Relaxed crystal structures

LiCoVF6 (P42nm), relaxed in r2SCAN+U:
{"group": "P4_2nm", "cell": {"a": 4.644, "c": 9.238}, "sites": [["V", "2a", 0, 0, 0], ["Li", "2a", 0, 0, 0.3334], ["Co", "2a", 0, 0, 0.6666], ["F", "4c", 0.294, 0.294, -0.0009], ["F", "4c", 0.3044, 0.3044, 0.3404], ["F", "4c", 0.306, 0.306, 0.6617]]}

NiCoF6 (P-31c), relaxed in r2SCAN+U:
{"group": "P-31c", "cell": {"a": 4.749, "c": 8.687}, "sites": [["Ni", "2b", 0, 0, 0], ["Co", "2d", "2/3", "1/3", 0.25], ["F", "12i", 0.3573, 0.0259, 0.1307]]}

NiCoF6 (C2/c), relaxed in r2SCAN+U:
{"group": "C2/c", "cell": {"a": 7.133, "b": 7.267, "c": 7.294, "beta": 89.89}, "sites": [["Ni", "4c", 0.25, 0.25, 0], ["Co", "4d", 0.25, 0.25, 0.5], ["F", "8f", 0.5131, 0.3115, 0.9398], ["F", "8f", 0.1846, 0.5123, 0.0067], ["F", "8f", 0.3112, 0.2718, 0.2625]]}

NiCoF6 (P-1), relaxed in r2SCAN+U:
{"group": "P-1", "cell": {"a": 4.848, "b": 4.958, "c": 5.307, "alpha": 60.33, "beta": 61.11, "gamma": 58.97}, "sites": [["Ni", "1a", 0, 0, 0], ["Co", "1h", 0.5, 0.5, 0.5], ["F", "2i", 0.1364, 0.7374, 0.7413], ["F", "2i", 0.2327, 0.629, 0.2483], ["F", "2i", 0.3775, 0.1032, 0.7645]]}
